Relaxed surfaces of Ti3ScN4 (Cmmm)

Miller indices refer to the conventional cell with roughly a = 6.1 Å, b = 8.6 Å, c = 3.0 Å. A slab's termination, or an adsorbate's site, needn't be the most stable one. Unless it was free, the lattice is the bulk crystal's, which may come from another functional.

A (010) slab (12 N, 3 Sc and 9 Ti atoms), relaxed in r2SCAN with the first 8 atoms held:
24
Lattice="3.031 0 0 0 6.0774 0 0 0 25.659" pbc="T T F"
N 0 3.039 11.74
N 0 0 11.81
Ti 1.516 1.519 11.775
Ti 1.516 4.558 11.775
Ti 0 0 13.92
N 1.516 1.467 13.92
Sc 0 3.039 13.92
N 1.516 4.611 13.92
N 0 0 7.443
N 0 3.039 7.457
Ti 1.516 1.543 7.619
Ti 1.516 4.535 7.619
N 1.516 1.564 9.623
Ti 0 3.039 9.639
N 1.516 4.514 9.623
Sc 0 0 9.654
Ti 1.516 1.45 16.037
Ti 1.516 4.627 16.037
N 0 0 16.072
N 0 3.039 16.108
Ti 0 3.039 18.042
Sc 0 0 18.217
N 1.516 1.597 18.218
N 1.516 4.48 18.218

A (201) slab (20 N, 5 Sc and 15 Ti atoms), relaxed in r2SCAN:
40
Lattice="6.068 0 0 0.0034 6.068 0 0 0 23.5582" pbc="T T F"
N 4.504 4.502 7.434
Sc 6.057 6.053 7.438
N 1.546 1.545 7.459
N 4.511 1.545 7.474
N 1.548 4.51 7.474
Ti 3.006 0.018 7.636
Ti 0.02 3.006 7.636
Ti 3.035 3.033 7.614
N 0.02 0.02 9.618
N 3.012 0.021 9.643
Ti 1.497 1.496 9.631
Ti 4.579 1.492 9.634
N 0.022 3.012 9.643
N 3.009 3.008 9.578
Ti 1.494 4.578 9.634
Sc 4.564 4.561 9.651
N 1.494 1.493 11.741
Ti 0 0 11.779
Ti 3.034 0 11.779
N 4.578 1.491 11.779
Ti 0.002 3.034 11.779
Sc 3.036 3.034 11.779
N 1.493 4.577 11.779
N 4.578 4.575 11.817
Sc 1.508 1.507 13.907
Ti 4.577 1.49 13.924
N 6.049 3.056 13.915
Ti 1.493 4.576 13.924
Ti 4.574 4.572 13.927
N 3.06 6.047 13.915
N 6.051 6.048 13.941
N 3.062 3.06 13.98
Ti 3.037 3.035 15.944
Ti 6.051 3.062 15.922
Ti 3.065 6.05 15.922
Sc 0.015 0.015 16.12
N 1.567 1.566 16.124
N 4.524 1.558 16.084
N 1.561 4.523 16.084
N 4.526 4.523 16.099
